Relaxed structures: R-3c AlF3(01-12) on P63mc CdS(11-20)

2 cells of AlF3(01-12) on 1 of CdS(11-20), with [2-201] along [0001]; the film is strained by +4.5% and −2.9% in the plane and +0.2% along its normal. The learned potential PET-MAD placed the film on the substrate, for up to three pairs of terminations. DFT then relaxed up to 6 Å on each side of the interface, with the rest of the substrate held and the rest of the film rigid, and the same atoms of each slab alone.

The strained slab of R-3c AlF3(01-12) alone (24 Al and 72 F atoms), relaxed in r2SCAN+rVV10:
96
Lattice="6.7608 0 0 0 7.1867 0 0 0 34.56" pbc="T T F"
F 5.029 1.609 6.851
F 1.657 5.12 6.869
F 2.751 1.427 8.101
F 6.132 5.032 8.107
Al 4.516 1.669 8.433
F 4.205 3.527 8.396
Al 1.138 5.245 8.446
F 0.833 7.104 8.376
F 1.327 3.383 8.731
F 4.715 6.989 8.688
Al 1.146 1.617 8.763
Al 4.525 5.225 8.762
F 6.211 1.916 9.036
F 2.83 5.525 9.042
F 4.135 1.746 10.28
F 0.736 5.347 10.286
F 1.542 1.311 10.419
F 4.928 4.922 10.418
F 6.142 1.152 11.683
F 2.77 4.747 11.686
F 0.753 3.276 11.84
F 4.135 6.872 11.829
Al 4.439 1.477 12.048
Al 1.064 5.068 12.048
Al 1.061 1.482 12.127
Al 4.448 5.08 12.128
F 4.749 3.27 12.315
F 1.368 6.86 12.322
F 2.756 1.81 12.499
F 6.144 5.404 12.503
F 4.757 1.146 13.831
F 0.628 1.695 13.828
F 1.377 4.739 13.831
F 4.008 5.288 13.828
F 2.618 1.003 15.171
F 5.999 4.596 15.171
F 3.967 3.147 15.293
F 0.587 6.74 15.293
Al 0.922 1.346 15.563
Al 4.306 1.349 15.559
Al 0.926 4.943 15.559
Al 4.303 4.939 15.563
F 1.246 3.142 15.827
F 4.627 6.735 15.827
F 5.989 1.707 15.954
F 2.609 5.3 15.954
F 1.243 1.004 17.296
F 3.874 1.553 17.292
F 4.624 4.597 17.296
F 0.494 5.146 17.292
F 5.865 0.861 18.636
F 2.485 4.454 18.636
F 0.453 3.005 18.758
F 3.833 6.598 18.758
Al 0.792 1.207 19.024
Al 4.169 1.204 19.028
Al 0.789 4.797 19.028
Al 4.172 4.801 19.024
F 4.493 2.999 19.292
F 1.113 6.593 19.292
F 2.475 1.565 19.418
F 5.855 5.158 19.418
F 4.49 0.862 20.761
F 0.36 1.411 20.757
F 1.109 4.455 20.761
F 3.741 5.004 20.757
F 2.351 0.719 22.101
F 5.731 4.312 22.101
F 3.7 2.863 22.223
F 0.319 6.456 22.223
Al 0.662 1.06 22.534
Al 4.044 1.062 22.455
Al 0.663 4.656 22.455
Al 4.042 4.653 22.534
F 0.976 2.86 22.75
F 4.356 6.454 22.75
F 5.72 1.411 22.896
F 2.339 5.004 22.896
F 3.563 1.249 24.161
F 0.182 4.842 24.161
F 0.97 0.768 24.303
F 4.351 4.361 24.303
F 5.641 0.611 25.565
F 2.261 4.204 25.565
Al 3.944 0.921 25.819
Al 0.564 4.514 25.819
F 0.371 2.748 25.872
F 3.752 6.341 25.872
Al 0.574 0.883 26.161
F 4.266 2.616 26.222
Al 3.954 4.476 26.161
F 0.886 6.21 26.222
F 2.337 1.115 26.477
F 5.718 4.709 26.477
F 0.065 1 27.747
F 3.445 4.593 27.747
